Relaxed structures from a DFT study of these cases:
- a 2-atom Mo cluster on Si(100)-(2×1), with one OH and one H on each dimer, and every OH on the same side of the row
- a single Mo adatom on Si(100)-(2×1), with one OH and one H on each dimer, and every OH on the same side of the row
- a 3-atom Mo cluster on Si(100)-(2×1), with one OH and one H on each dimer, and every OH on the same side of the row

They can include metastable forms and reference structures, such as a clean host or a free molecule. Learned potentials proposed many of the starting structures, and made any amorphous part.

A slab (H24Mo3O4Si56), relaxed in rev-vdW-DF2 with the first 32 atoms held:
87
Lattice="10.8715 0 0 0 10.8715 0 0 0 29.5" pbc="T T F"
H 0.806 0.806 2.006
H 6.239 0.804 2
H 1.912 1.912 2.006
H 7.35 1.914 2
H 3.524 3.524 2.006
H 8.957 3.522 2
H 4.63 4.63 2.006
H 10.068 4.632 2
H 0.804 6.239 2
H 6.242 6.242 2.006
H 7.348 7.348 2.006
H 1.914 7.35 2
H 3.522 8.957 2
H 8.959 8.959 2.006
H 4.632 10.068 2
H 10.066 10.066 2.006
Si 0 0 2.928
Si 5.436 0 2.928
Si 2.718 2.718 2.928
Si 8.154 2.718 2.928
Si 0 5.436 2.928
Si 5.436 5.436 2.928
Si 2.718 8.154 2.928
Si 8.154 8.154 2.928
Si 4.077 1.359 4.287
Si 9.513 1.359 4.287
Si 1.359 4.077 4.287
Si 6.795 4.077 4.287
Si 4.077 6.795 4.287
Si 9.513 6.795 4.287
Si 1.359 9.513 4.287
Si 6.795 9.513 4.287
Si 2.704 0.025 5.64
Si 8.119 0.025 5.64
Si 5.464 2.691 5.649
Si 10.85 2.74 5.666
Si 2.715 5.433 5.659
Si 8.161 5.423 5.667
Si 0.025 8.126 5.654
Si 5.439 8.162 5.651
Si 4.062 4.024 6.95
Si 9.473 9.487 6.899
Si 1.329 1.36 6.989
Si 6.764 6.764 6.994
Si 4.143 9.617 6.996
Si 6.815 1.378 7.097
Si 9.491 4.069 7.105
Si 1.378 6.778 7.087
Si 10.78 10.844 8.243
Si 2.727 2.691 8.326
Si 5.428 5.33 8.305
Si 8.19 8.117 8.274
Si 2.856 8.214 8.308
Si 5.44 0.055 8.508
Si 0.027 5.39 8.506
Si 8.15 2.707 8.556
Si 4.152 6.758 9.631
Si 1.315 9.608 9.578
Si 6.903 9.486 9.694
Si 9.577 1.249 9.784
Si 4.007 1.421 9.846
Si 1.458 4.001 9.823
Si 6.684 4.088 9.832
Si 9.525 6.857 9.785
Mo 1.632 7.149 10.193
Si 6.042 7.63 10.786
Si 0.534 2.101 10.993
Si 7.707 5.888 10.951
Si 8.652 10.331 11.004
Si 2.297 0.347 11.053
Si 4.84 3.275 11.092
Si 10.249 8.509 11.327
Si 2.933 4.855 11.526
Mo 1.662 8.94 11.999
Mo 3.374 7.333 12.108
H 7.977 5.625 12.407
O 5.437 7.968 12.397
O 0.004 2.487 12.528
H 5.301 2.846 12.461
O 8.028 10.762 12.505
H 5.67 8.819 12.814
O 2.312 4.035 12.913
H 8.549 0.542 13.006
H 0.697 3.034 12.969
H 2.355 6.615 13.287
H 3.025 8.722 13.312
H 2.303 4.644 13.674
